Relaxed structures from a DFT study of the aqueous equilibrium [Hf(OH)6]²⁻ + C6H8O7 ⇌ [Hf(C6H5O7)(OH)3]²⁻ + 3 H2O; ligand, in any protonation state: citrate

They can include metastable forms and fragments. Learned potentials proposed many of the starting structures.

A dissolved species (6 C, 8 H, 1 Hf and 10 O atoms, charge -2, singlet), relaxed in B3LYP-D4 in a continuum of water:
25
pbc="F F F"
Hf -0.776 0.93 1.797
O -0.38 -0.75 0.319
C 0.337 -0.326 -0.857
C -0.662 0.285 -1.847
C -1.516 1.449 -1.348
O -1.565 1.681 -0.082
O -2.157 2.112 -2.177
C 1.033 -1.546 -1.479
C 1.848 -2.381 -0.483
O 2.87 -2.977 -0.881
O 1.392 -2.445 0.712
C 1.369 0.756 -0.42
O 1.12 1.32 0.707
O 2.322 1.036 -1.156
H -1.363 -0.507 -2.159
H -0.13 0.611 -2.752
H 0.255 -2.213 -1.889
H 1.668 -1.229 -2.314
O -2.675 0.417 2.292
O -0.605 2.71 2.726
O 0.121 -0.257 3.16
H 0.224 -1.498 0.702
H -3.444 0.64 1.75
H 0.169 3.288 2.687
H 0.549 -1.107 2.99

A dissolved species (6 C, 10 H, 1 Hf and 11 O atoms, charge -2, singlet), relaxed in B3LYP-D4 in a continuum of water:
28
pbc="F F F"
Hf 0.17 -0.074 -2.307
O -0.076 0.745 -0.444
C -0.161 0.339 0.88
C -0.641 -1.138 0.969
C 0.23 -2.117 0.192
O 0.397 -1.89 -1.065
O 0.729 -3.099 0.769
C -1.204 1.272 1.567
C -1.813 0.873 2.901
O -0.997 0.518 3.869
O -3.026 0.914 3.09
C 1.236 0.437 1.574
O 1.265 0.47 2.844
O 2.274 0.444 0.871
H -1.653 -1.172 0.536
H -0.698 -1.468 2.014
H -2.035 1.384 0.86
H -0.747 2.267 1.702
O 2.423 0.024 -1.693
O 0.788 -1.244 -3.867
O -1.834 -0.327 -2.616
O 0.441 1.704 -3.275
H -0.014 0.492 3.506
H 2.395 0.23 -0.705
H 2.926 0.739 -2.112
H 1.258 -2.086 -3.829
H -2.152 -0.796 -3.4
H 0.522 2.559 -2.833

A dissolved species (6 C, 8 H, 1 Hf and 10 O atoms, charge -2, singlet), relaxed in B3LYP-D4 in a continuum of water:
25
pbc="F F F"
Hf 1.864 -0.531 -0.47
O -0.108 -0.894 -0.11
C -0.828 0.116 0.541
C -0.6 -0.052 2.06
C 0.863 -0.143 2.524
O 1.82 -0.315 1.662
O 1.093 -0.071 3.74
C -2.299 0.022 0.144
C -2.57 0.192 -1.362
O -3.772 0.084 -1.725
O -1.613 0.441 -2.16
C -0.264 1.514 0.152
O -0.917 2.547 0.364
O 0.927 1.494 -0.329
H -1.076 -0.997 2.375
H -1.081 0.751 2.637
H -2.685 -0.966 0.445
H -2.905 0.769 0.68
O 3.565 0.491 -0.891
O 0.925 -0.361 -2.518
O 2.536 -2.416 -0.655
H 3.732 1.438 -0.966
H -0.026 -0.059 -2.381
H 1.322 0.215 -3.191
H 2.096 -3.271 -0.566

A dissolved species (6 C, 8 H, 1 Hf and 10 O atoms, charge -2, singlet), relaxed in B3LYP-D4 in a continuum of water:
25
pbc="F F F"
Hf -0.539 0.151 2.109
O 0.188 0.762 0.212
C 0.519 -0.271 -0.693
C -0.751 -0.774 -1.412
C -1.906 -1.235 -0.521
O -1.865 -0.985 0.739
O -2.86 -1.826 -1.059
C 1.549 0.254 -1.717
C 1.186 1.59 -2.344
O 0.537 2.442 -1.57
O 1.511 1.895 -3.485
C 1.137 -1.446 0.112
O 1.776 -2.34 -0.461
O 0.896 -1.41 1.374
H -1.15 0.045 -2.035
H -0.503 -1.595 -2.099
H 2.51 0.421 -1.201
H 1.724 -0.474 -2.518
O -0.939 -1.15 3.623
O 0.843 1.267 3.102
O -2.064 1.49 2.317
H 0.312 1.941 -0.691
H -0.615 -2.058 3.689
H 1.407 1.922 2.67
H -2.907 1.383 1.856

A dissolved species (6 C, 8 H, 1 Hf and 10 O atoms, charge -2, singlet), relaxed in B3LYP-D4 in a continuum of water:
25
pbc="F F F"
Hf -0.3 1.252 1.695
O 0.773 0.094 0.289
C 0.019 -0.818 -0.482
C -0.633 -0.09 -1.678
C -1.495 1.132 -1.354
O -1.473 1.621 -0.167
O -2.18 1.62 -2.272
C 0.941 -1.953 -0.978
C 2.237 -1.478 -1.612
O 2.8 -2.094 -2.508
O 2.766 -0.375 -1.109
C -1.101 -1.408 0.417
O -1.708 -2.435 0.081
O -1.343 -0.727 1.479
H -1.243 -0.792 -2.265
H 0.166 0.266 -2.35
H 0.423 -2.609 -1.688
H 1.241 -2.57 -0.113
O 0.932 0.661 3.207
O -1.918 1.81 2.797
O 0.597 3.054 1.381
H 2.09 0 -0.424
H 0.774 0.908 4.128
H -2.734 1.303 2.892
H 0.368 3.626 0.635

A dissolved species (6 C, 10 H, 1 Hf and 11 O atoms, charge -2, singlet), relaxed in B3LYP-D4 in a continuum of water:
28
pbc="F F F"
Hf -2.038 -0.582 -0.137
O 0.143 -0.675 0.495
C 1.135 0.351 0.696
C 0.504 1.545 1.424
C -0.624 2.235 0.665
O -1.489 1.48 0.073
O -0.704 3.471 0.657
C 1.735 0.775 -0.659
C 2.239 -0.414 -1.482
O 1.424 -0.944 -2.308
O 3.41 -0.821 -1.3
C 2.218 -0.31 1.608
O 2 -1.524 1.886
O 3.182 0.387 1.984
H 1.28 2.284 1.654
H 0.08 1.191 2.379
H 0.97 1.316 -1.232
H 2.567 1.462 -0.458
O -2.667 -0.72 1.779
O -3.825 -0.205 -0.97
O -1.043 -0.316 -2.166
O -1.841 -2.578 -0.412
H 0.531 -1.457 0.974
H -0.042 -0.552 -2.244
H -2.08 -0.885 2.53
H -4.368 -0.801 -1.503
H -1.492 -0.737 -2.914
H -1.205 -2.976 -1.021

A dissolved species (6 C, 8 H, 1 Hf and 10 O atoms, charge -2, singlet), relaxed in B3LYP-D4 in a continuum of water:
25
pbc="F F F"
Hf -1.5 -1.197 0.164
O -0.007 0.036 0.837
C 0.985 0.362 -0.096
C 2.036 -0.771 -0.076
C 1.495 -2.202 -0.221
O 0.218 -2.436 -0.161
O 2.313 -3.12 -0.377
C 1.572 1.729 0.25
C 0.548 2.879 0.252
O 0.974 4.001 0.634
O -0.645 2.673 -0.136
C 0.385 0.403 -1.532
O -0.747 -0.199 -1.658
O 1.003 0.925 -2.47
H 2.808 -0.629 -0.848
H 2.553 -0.741 0.898
H 2.381 2.003 -0.444
H 2.024 1.677 1.254
O -2.711 -2.137 -1.209
O -2.216 -1.82 1.889
O -2.582 0.805 0.149
H -2.539 -1.998 2.776
H -3.123 1.027 0.924
H -3.36 -2.777 -0.884
H -1.866 1.507 0.085

A dissolved species (6 C, 8 H, 1 Hf and 10 O atoms, charge -2, singlet), relaxed in B3LYP-D4 in a continuum of water:
25
pbc="F F F"
Hf 1.772 1.099 -0.268
O -0.211 0.675 0.332
C -0.811 -0.471 -0.237
C -0.372 -1.735 0.534
C 1.133 -1.965 0.683
O 1.948 -1.024 0.366
O 1.513 -3.064 1.128
C -2.347 -0.318 -0.196
C -2.902 0.11 1.151
O -4.009 -0.23 1.549
O -2.143 0.923 1.866
C -0.337 -0.591 -1.711
O 0.71 0.097 -1.99
O -0.935 -1.327 -2.508
H -0.777 -1.679 1.559
H -0.81 -2.634 0.076
H -2.643 0.475 -0.904
H -2.85 -1.242 -0.505
O 2.569 1.581 1.548
O 3.46 0.883 -1.38
O 1.238 2.976 -0.85
H -1.241 1.011 1.368
H 2.632 2.498 1.846
H 3.542 0.372 -2.196
H 1.871 3.581 -1.262

A dissolved species with 12 outer waters (6 C, 32 H, 1 Hf and 22 O atoms, charge -2, singlet), relaxed in B3LYP-D4 in a continuum of water:
61
pbc="F F F"
Hf -0.256 0.043 1.029
O 0.485 0.614 -0.856
C 0.668 -0.407 -1.811
C -0.668 -0.714 -2.52
C -1.868 -1.001 -1.624
O -1.782 -0.811 -0.356
O -2.921 -1.397 -2.161
C 1.738 0.038 -2.832
C 1.539 1.439 -3.377
O 1 2.324 -2.565
O 1.902 1.759 -4.506
C 1.151 -1.681 -1.069
O 1.668 -2.627 -1.681
O 0.94 -1.666 0.198
H -0.95 0.157 -3.135
H -0.551 -1.558 -3.216
H 2.722 0.053 -2.331
H 1.806 -0.66 -3.674
O -0.86 -1.261 2.479
O 1.327 0.922 1.974
O -1.532 1.613 1.378
H 0.728 1.821 -1.704
H -0.652 -2.217 2.564
H 1.795 1.66 1.524
H -2.48 1.461 1.211
O -0.385 3.799 0.246
H -0.576 3.762 -0.704
H -0.863 3.017 0.633
O -3.42 -0.921 3.332
H -2.476 -1.05 3.046
H -3.367 -0.311 4.082
O -4.122 0.249 0.896
H -3.989 -0.129 1.796
H -3.441 -0.21 0.363
O -0.106 -3.934 2.834
H 0.841 -3.661 2.729
H -0.198 -4.174 3.768
O 2.388 -0.612 3.936
H 1.586 -0.617 4.499
H 2.116 -0.004 3.2
O 1.372 -3.273 -4.362
H 1.5 -2.99 -3.427
H 2.195 -3.727 -4.595
O -0.226 2.324 3.834
H 0.508 1.923 3.315
H -0.955 2.239 3.186
O 2.359 -2.866 2.293
H 2.403 -2.102 2.918
H 1.965 -2.484 1.479
O -3.082 -1.732 -4.882
H -3.023 -1.608 -3.903
H -4.028 -1.836 -5.06
O 2.273 3.181 0.617
H 1.337 3.467 0.466
H 2.645 3.847 1.213
O -0.272 -0.301 5.01
H -0.304 0.658 4.808
H -0.517 -0.703 4.141
O 1.729 4.446 -5.239
H 1.772 3.507 -4.946
H 1.409 4.925 -4.46

A dissolved species with 12 outer waters (6 C, 32 H, 1 Hf and 22 O atoms, charge -2, singlet), relaxed in B3LYP-D4 in a continuum of water:
61
pbc="F F F"
Hf -0.352 0.969 1.368
O 0.356 1.553 -0.531
C 0.949 0.531 -1.303
C -0.147 -0.235 -2.066
C -1.307 -0.714 -1.212
O -1.203 -0.651 0.065
O -2.323 -1.179 -1.772
C 1.969 1.146 -2.286
C 1.421 2.307 -3.097
O 0.557 3.098 -2.482
O 1.78 2.54 -4.244
C 1.687 -0.436 -0.341
O 2.405 -1.35 -0.79
O 1.476 -0.235 0.903
H -0.557 0.404 -2.863
H 0.275 -1.118 -2.565
H 2.818 1.552 -1.71
H 2.361 0.389 -2.975
O -0.691 -0.36 2.936
O 0.534 2.405 2.465
O -2.157 1.902 1.162
H 0.343 2.673 -1.573
H -0.534 0.064 3.802
H 0.618 3.335 2.154
H -2.898 1.388 0.784
O 2.575 -2.366 -3.43
H 2.466 -1.942 -2.553
H 1.896 -1.954 -4.007
O -1.758 4.294 0
H -1.974 3.413 0.417
H -2.504 4.871 0.219
O 0.075 1.598 5.04
H 0.255 2.019 4.162
H -0.723 2.039 5.367
O -4.212 -0.054 0.305
H -3.929 -0.459 1.158
H -3.682 -0.518 -0.371
O 0.412 -2.791 2.883
H 0.038 -1.865 2.959
H 0.411 -3.154 3.78
O 0.564 4.943 1.305
H -0.292 4.79 0.83
H 0.39 5.681 1.908
O 0.674 -1.231 -5.208
H 0.765 -0.273 -5.088
H -0.248 -1.431 -4.915
O 4.816 -2.618 2.724
H 5.283 -3.449 2.896
H 4.027 -2.88 2.186
O -3.349 -1.05 2.787
H -2.392 -0.8 2.869
H -3.798 -0.531 3.471
O 2.609 -3.285 1.235
H 1.836 -3.085 1.812
H 2.565 -2.615 0.515
O -1.561 -3.349 0.974
H -1.576 -2.423 0.663
H -0.888 -3.323 1.686
O -1.937 -1.818 -4.43
H -2.115 -2.768 -4.5
H -2.102 -1.596 -3.48

A dissolved species with 12 outer waters (6 C, 32 H, 1 Hf and 22 O atoms, charge -2, singlet), relaxed in B3LYP-D4 in a continuum of water:
61
pbc="F F F"
Hf -1.089 0.918 1.31
O -0.822 -0.726 -0.281
C -0.258 -0.244 -1.517
C -1.374 0.384 -2.36
C -2.197 1.484 -1.704
O -2.115 1.66 -0.439
O -2.955 2.168 -2.419
C 0.38 -1.423 -2.268
C 1.435 -2.149 -1.438
O 2.484 -2.556 -1.979
O 1.166 -2.297 -0.193
C 0.804 0.83 -1.149
O 0.661 1.368 0.004
O 1.704 1.12 -1.952
H -2.082 -0.412 -2.642
H -0.951 0.776 -3.295
H -0.42 -2.145 -2.5
H 0.81 -1.08 -3.214
O -2.76 -0.043 1.946
O -1.203 2.762 2.142
O 0.16 -0.005 2.568
H -0.164 -1.434 0.02
H -3.606 0.042 1.484
H -0.638 3.061 2.868
H 0.996 -0.477 2.411
O 4.42 0.78 -1.076
H 4.527 -0.185 -0.901
H 3.535 0.869 -1.483
O -0.17 -3.932 1.694
H 0.241 -3.468 0.938
H 0.429 -3.722 2.448
O 1.482 -3.084 3.796
H 0.758 -2.562 4.214
H 1.968 -2.432 3.246
O -3.098 1.785 -5.149
H -3.052 1.917 -4.173
H -3.875 2.291 -5.429
O -2.449 -2.678 2.761
H -2.555 -1.767 2.397
H -1.686 -3.075 2.281
O 3.182 1.28 1.367
H 2.294 1.464 1.001
H 3.74 1.191 0.558
O 4.654 -1.924 -0.392
H 4.272 -1.875 0.503
H 3.912 -2.271 -0.943
O -0.699 -1.54 4.667
H -0.417 -0.873 3.994
H -1.395 -2.035 4.179
O -3.22 4.476 1.567
H -3.92 4.281 2.207
H -2.485 3.847 1.794
O 2.693 -1.386 1.892
H 2.205 -1.694 1.094
H 2.929 -0.441 1.72
O 1.581 1.074 -4.737
H 1.615 1.029 -3.756
H 2.507 1.006 -5.014
O -4.243 4.264 -1.041
H -3.788 3.518 -1.489
H -3.858 4.291 -0.136

A dissolved species with 12 outer waters (6 C, 32 H, 1 Hf and 22 O atoms, charge -2, singlet), relaxed in B3LYP-D4 in a continuum of water:
61
pbc="F F F"
Hf -0.753 -0.016 1.202
O -0.008 -1.714 -0.148
C 0.577 -1.246 -1.382
C -0.55 -0.97 -2.381
C -1.642 -0.01 -1.933
O -1.679 0.378 -0.713
O -2.488 0.359 -2.773
C 1.528 -2.323 -1.926
C 2.592 -2.738 -0.913
O 3.769 -2.946 -1.303
O 2.207 -2.864 0.294
C 1.355 0.065 -1.07
O 1.031 0.638 0.039
O 2.198 0.49 -1.861
H -1.046 -1.925 -2.622
H -0.124 -0.592 -3.321
H 0.931 -3.218 -2.166
H 1.995 -1.971 -2.852
O -2.568 -0.823 1.657
O -0.871 1.798 2.041
O 0.303 -0.961 2.65
H 0.736 -2.249 0.287
H -2.707 -1.264 2.507
H -0.132 2.424 2.231
H 0.445 -1.918 2.648
O -2.347 -0.418 -5.417
H -3.126 -0.019 -5.832
H -2.399 -0.142 -4.471
O 1.193 3.551 2.579
H 1.941 2.974 2.271
H 1.32 3.641 3.535
O 4.071 -2.481 2.286
H 4.865 -2.331 1.729
H 3.379 -2.685 1.611
O -5.421 1.841 2.601
H -5.336 1.134 1.918
H -4.603 2.372 2.487
O 4.644 -2.27 -3.81
H 4.306 -2.526 -2.917
H 5.468 -2.768 -3.911
O 5.962 -2.285 0.213
H 6.178 -1.379 -0.053
H 5.188 -2.535 -0.35
O 2.875 -0.235 3.37
H 1.934 -0.449 3.157
H 3.375 -1.007 3.01
O 3.038 1.824 1.569
H 3.075 1.1 2.245
H 2.399 1.474 0.911
O -5.02 -0.115 0.657
H -4.882 0.437 -0.15
H -4.116 -0.384 0.956
O -4.713 1.51 -1.572
H -3.92 1.141 -2.026
H -4.406 2.367 -1.193
O -3.801 3.89 -0.477
H -3.536 3.719 0.462
H -4.504 4.553 -0.421
O -3.07 3.3 2.095
H -2.864 4.064 2.654
H -2.244 2.734 2.094
